Relaxed structures from a DFT study of the etch step (*Si)3Si• + CH3Cl(g) → (*Si)3SiCl + CH3(g) (the dangling bond taking Cl from CH3Cl) on Si(111), with one H on each top Si atom

They can include metastable forms, forms that only their symmetry keeps from distorting, and reference structures, such as a clean host or a free molecule. Many lattices were held, and may come from another functional. Learned potentials proposed many of the starting structures, and made any amorphous part.

A slab (1 C, 1 Cl, 20 H and 54 Si atoms, net moment 1 μB), relaxed in r2SCAN+rVV10 with the first 27 atoms held:
76
Lattice="11.531 0 0 -5.7655 9.9861 0 0 0 27.5" pbc="T T F"
H 1.922 1.11 6
H 5.765 1.11 6
H 9.609 1.11 6
H 0 4.438 6
H 3.844 4.438 6
H 7.687 4.438 6
H -1.922 7.767 6
H 1.922 7.767 6
H 5.766 7.767 6
Si 1.922 1.11 7.496
Si 5.765 1.11 7.496
Si 9.609 1.11 7.496
Si 0 4.438 7.496
Si 3.844 4.438 7.496
Si 7.687 4.438 7.496
Si -1.922 7.767 7.496
Si 1.922 7.767 7.496
Si 5.766 7.767 7.496
Si 0 0 8.28
Si 3.844 0 8.28
Si 7.687 0 8.28
Si -1.922 3.329 8.28
Si 1.922 3.329 8.28
Si 5.766 3.329 8.28
Si -3.844 6.657 8.28
Si 0 6.657 8.28
Si 3.844 6.657 8.28
Si 0.001 -0.001 10.627
Si 7.689 0.001 10.628
Si 1.924 3.327 10.631
Si 5.765 3.329 10.634
Si 9.609 3.327 10.628
Si -3.842 6.658 10.625
Si 0 6.657 10.62
Si 3.846 6.656 10.632
Si -1.922 9.984 10.625
Si 0.001 2.218 11.413
Si 3.845 2.215 11.419
Si 7.687 2.219 11.42
Si -1.919 5.548 11.403
Si 1.92 5.549 11.408
Si 5.77 5.549 11.42
Si -3.842 8.876 11.411
Si 0.001 8.874 11.402
Si 3.845 8.876 11.413
Si -1.919 5.547 13.748
Si 0.002 8.872 13.746
Si 0.003 2.218 13.764
Si 3.846 2.212 13.779
Si 7.688 2.218 13.774
Si 5.772 5.549 13.78
Si 1.917 5.55 13.763
Si -3.841 8.875 13.761
Si 3.846 8.874 13.764
Si 1.921 1.105 14.531
Si 5.769 1.095 14.525
Si 9.613 1.107 14.524
Si -0.002 4.438 14.521
Si 3.84 4.44 14.453
Si 7.701 4.44 14.527
Si -1.917 7.764 14.515
Si 1.921 7.768 14.521
Si 5.769 7.77 14.531
H 5.771 1.039 16.017
H 1.914 1.098 16.026
H 9.615 1.105 16.021
H -0.011 4.442 16.017
H 7.748 4.46 16.02
H -1.91 7.761 16.011
H 1.913 7.775 16.017
H 5.771 7.78 16.026
H 7.135 2.277 17.584
Cl 5.191 3.62 17.565
C 6.639 2.901 18.325
H 7.293 3.71 18.642
H 6.317 2.306 19.176

A slab (1 C, 1 Cl, 20 H and 54 Si atoms, net moment 1 μB), relaxed in r2SCAN+rVV10 with the first 27 atoms held:
76
Lattice="11.531 0 0 -5.7655 9.9861 0 0 0 27.5" pbc="T T F"
H 1.922 1.11 6
H 5.765 1.11 6
H 9.609 1.11 6
H 0 4.438 6
H 3.844 4.438 6
H 7.687 4.438 6
H -1.922 7.767 6
H 1.922 7.767 6
H 5.766 7.767 6
Si 1.922 1.11 7.496
Si 5.765 1.11 7.496
Si 9.609 1.11 7.496
Si 0 4.438 7.496
Si 3.844 4.438 7.496
Si 7.687 4.438 7.496
Si -1.922 7.767 7.496
Si 1.922 7.767 7.496
Si 5.766 7.767 7.496
Si 0 0 8.28
Si 3.844 0 8.28
Si 7.687 0 8.28
Si -1.922 3.329 8.28
Si 1.922 3.329 8.28
Si 5.766 3.329 8.28
Si -3.844 6.657 8.28
Si 0 6.657 8.28
Si 3.844 6.657 8.28
Si 0.001 -0.001 10.627
Si 7.688 0 10.629
Si -1.921 3.328 10.628
Si 1.922 3.327 10.627
Si 5.768 3.327 10.627
Si -3.84 6.658 10.627
Si 0 6.658 10.628
Si 3.845 6.658 10.627
Si -1.92 9.983 10.627
Si 0.001 2.218 11.414
Si 3.846 2.216 11.406
Si 7.69 2.218 11.416
Si -1.92 5.546 11.414
Si 1.924 5.546 11.409
Si 5.768 5.547 11.406
Si -3.843 8.876 11.415
Si 0.003 8.876 11.417
Si 3.845 8.876 11.414
Si 0.003 2.218 13.765
Si 3.847 2.208 13.754
Si 7.69 2.218 13.767
Si -1.918 5.546 13.764
Si 1.918 5.551 13.759
Si 5.778 5.552 13.755
Si -3.841 8.876 13.766
Si 0.003 8.877 13.769
Si 3.846 8.875 13.765
Si 1.924 1.109 14.529
Si 5.769 1.11 14.532
Si 9.612 1.108 14.525
Si 0.002 4.435 14.529
Si 3.85 4.435 14.485
Si 7.693 4.437 14.529
Si -1.919 7.765 14.527
Si 1.927 7.767 14.531
Si 5.767 7.767 14.528
H 1.931 1.111 16.023
H 5.76 1.114 16.027
H 9.613 1.107 16.02
H 0 4.44 16.023
H 7.692 4.444 16.023
H -1.92 7.763 16.022
H 1.925 7.763 16.025
H 5.771 7.761 16.023
Cl 3.855 4.423 16.573
H 4.78 3.25 19.759
C 3.924 3.891 19.91
H 4.048 4.963 19.912
H 2.94 3.46 20.026

A slab (1 C, 1 Cl, 20 H and 54 Si atoms, net moment 1 μB), relaxed in r2SCAN+rVV10 with the first 27 atoms held:
76
Lattice="11.531 0 0 -5.7655 9.9861 0 0 0 27.5" pbc="T T F"
H 1.922 1.11 6
H 5.765 1.11 6
H 9.609 1.11 6
H 0 4.438 6
H 3.844 4.438 6
H 7.687 4.438 6
H -1.922 7.767 6
H 1.922 7.767 6
H 5.766 7.767 6
Si 1.922 1.11 7.496
Si 5.765 1.11 7.496
Si 9.609 1.11 7.496
Si 0 4.438 7.496
Si 3.844 4.438 7.496
Si 7.687 4.438 7.496
Si -1.922 7.767 7.496
Si 1.922 7.767 7.496
Si 5.766 7.767 7.496
Si 0 0 8.28
Si 3.844 0 8.28
Si 7.687 0 8.28
Si -1.922 3.329 8.28
Si 1.922 3.329 8.28
Si 5.766 3.329 8.28
Si -3.844 6.657 8.28
Si 0 6.657 8.28
Si 3.844 6.657 8.28
Si 0.001 0.002 10.627
Si 3.844 0 10.623
Si 7.688 0.001 10.628
Si -1.92 3.327 10.628
Si 1.925 3.33 10.634
Si 5.763 3.328 10.632
Si -3.84 6.658 10.62
Si 0.001 6.658 10.624
Si 3.844 6.654 10.632
Si 0.003 2.219 11.419
Si 3.844 2.214 11.421
Si 7.688 2.219 11.414
Si -1.92 5.548 11.404
Si 1.919 5.549 11.422
Si 5.773 5.55 11.408
Si -3.842 8.875 11.405
Si 0 8.878 11.408
Si 3.846 8.876 11.41
Si 0.005 2.216 13.773
Si 3.843 2.213 13.778
Si 7.688 2.218 13.764
Si -1.92 5.545 13.751
Si 1.922 5.547 13.781
Si 5.774 5.549 13.76
Si -3.842 8.874 13.753
Si -0.001 8.879 13.757
Si 3.848 8.877 13.759
Si 1.923 1.098 14.534
Si 5.769 1.107 14.531
Si 9.611 1.108 14.525
Si -0.004 4.437 14.53
Si 3.855 4.438 14.458
Si 7.693 4.438 14.523
Si -1.92 7.763 14.516
Si 1.923 7.775 14.518
Si 5.769 7.766 14.52
H 1.913 1.052 16.026
H 5.778 1.095 16.026
H 9.607 1.101 16.02
H -0.046 4.445 16.024
H 7.7 4.442 16.018
H -1.921 7.762 16.012
H 1.919 7.805 16.014
H 5.77 7.771 16.016
H 3.286 5.745 17.295
Cl 2.539 3.526 17.606
H 1.522 5.656 17.568
C 2.495 5.286 17.886
H 2.65 5.468 18.947

A slab (1 C, 1 Cl, 20 H and 54 Si atoms, net moment 1 μB), relaxed in r2SCAN+rVV10 with the first 27 atoms held:
76
Lattice="11.531 0 0 -5.7655 9.9861 0 0 0 27.5" pbc="T T F"
H 1.922 1.11 6
H 5.765 1.11 6
H 9.609 1.11 6
H 0 4.438 6
H 3.844 4.438 6
H 7.687 4.438 6
H -1.922 7.767 6
H 1.922 7.767 6
H 5.766 7.767 6
Si 1.922 1.11 7.496
Si 5.765 1.11 7.496
Si 9.609 1.11 7.496
Si 0 4.438 7.496
Si 3.844 4.438 7.496
Si 7.687 4.438 7.496
Si -1.922 7.767 7.496
Si 1.922 7.767 7.496
Si 5.766 7.767 7.496
Si 0 0 8.28
Si 3.844 0 8.28
Si 7.687 0 8.28
Si -1.922 3.329 8.28
Si 1.922 3.329 8.28
Si 5.766 3.329 8.28
Si -3.844 6.657 8.28
Si 0 6.657 8.28
Si 3.844 6.657 8.28
Si 0.001 -0.001 10.627
Si 7.688 0 10.628
Si -1.921 3.328 10.628
Si 1.923 3.328 10.63
Si 5.767 3.33 10.632
Si -3.841 6.658 10.626
Si -0.003 6.661 10.624
Si 3.847 6.656 10.631
Si -1.922 9.983 10.625
Si 0.001 2.218 11.413
Si 3.846 2.214 11.411
Si 7.689 2.218 11.414
Si -1.92 5.548 11.409
Si 5.772 5.549 11.421
Si 1.919 5.551 11.405
Si -3.843 8.876 11.412
Si 0.001 8.878 11.412
Si 3.845 8.876 11.412
Si 0.002 2.217 13.763
Si 3.846 2.206 13.767
Si 7.691 2.218 13.764
Si -1.92 5.547 13.757
Si 1.917 5.55 13.759
Si 5.777 5.55 13.783
Si -3.843 8.873 13.762
Si 0 8.878 13.762
Si 3.848 8.875 13.761
Si 3.843 4.433 14.432
Si 1.921 1.105 14.526
Si 5.773 1.107 14.531
Si 9.612 1.107 14.524
Si 0 4.436 14.522
Si 7.7 4.433 14.532
Si -1.92 7.764 14.523
Si 1.924 7.769 14.52
Si 5.767 7.771 14.535
H 1.921 1.105 16.022
H 5.773 1.104 16.026
H 9.613 1.105 16.02
H 0.001 4.44 16.018
H 7.735 4.427 16.025
H -1.918 7.763 16.018
H 1.922 7.77 16.017
H 5.765 7.789 16.029
H 3.045 5.57 17.215
Cl 5.258 4.9 17.696
C 3.62 5.456 18.134
H 3.707 6.409 18.651
H 3.166 4.706 18.777

A slab (1 C, 1 Cl, 20 H and 54 Si atoms, net moment 1 μB), relaxed in r2SCAN+rVV10 with the first 27 atoms held:
76
Lattice="11.531 0 0 -5.7655 9.9861 0 0 0 27.5" pbc="T T F"
H 1.922 1.11 6
H 5.765 1.11 6
H 9.609 1.11 6
H 0 4.438 6
H 3.844 4.438 6
H 7.687 4.438 6
H -1.922 7.767 6
H 1.922 7.767 6
H 5.766 7.767 6
Si 1.922 1.11 7.496
Si 5.765 1.11 7.496
Si 9.609 1.11 7.496
Si 0 4.438 7.496
Si 3.844 4.438 7.496
Si 7.687 4.438 7.496
Si -1.922 7.767 7.496
Si 1.922 7.767 7.496
Si 5.766 7.767 7.496
Si 0 0 8.28
Si 3.844 0 8.28
Si 7.687 0 8.28
Si -1.922 3.329 8.28
Si 1.922 3.329 8.28
Si 5.766 3.329 8.28
Si -3.844 6.657 8.28
Si 0 6.657 8.28
Si 3.844 6.657 8.28
Si -0.001 0 10.627
Si 7.688 0 10.628
Si -1.922 3.329 10.628
Si 1.922 3.33 10.63
Si 5.767 3.331 10.631
Si -3.841 6.659 10.626
Si -0.002 6.657 10.626
Si 3.844 6.656 10.632
Si -1.921 9.981 10.622
Si 0 2.218 11.412
Si 3.845 2.213 11.402
Si 7.689 2.219 11.414
Si -1.922 5.547 11.412
Si 1.92 5.549 11.418
Si 5.77 5.551 11.418
Si -3.842 8.877 11.408
Si 0.001 8.876 11.408
Si 3.845 8.875 11.415
Si 0.002 2.218 13.761
Si 3.847 2.202 13.755
Si 7.689 2.219 13.765
Si -1.921 5.546 13.762
Si 1.919 5.547 13.777
Si 5.772 5.551 13.777
Si -3.84 8.876 13.755
Si 0.003 8.873 13.757
Si 3.845 8.875 13.767
Si 3.847 4.423 14.434
Si 1.922 1.106 14.521
Si 5.77 1.103 14.523
Si 9.612 1.108 14.523
Si -0.003 4.434 14.529
Si 7.693 4.436 14.532
Si -1.919 7.766 14.52
Si 1.923 7.769 14.53
Si 5.772 7.773 14.528
H 1.931 1.113 16.017
H 5.761 1.107 16.018
H 9.614 1.108 16.019
H -0.012 4.429 16.024
H 7.698 4.436 16.027
H -1.919 7.77 16.016
H 1.898 7.792 16.024
H 5.798 7.799 16.021
Cl 3.873 5.812 17.504
H 3.274 8.026 18.071
H 4.993 7.681 18.423
C 3.975 7.304 18.484
H 3.715 7.054 19.511
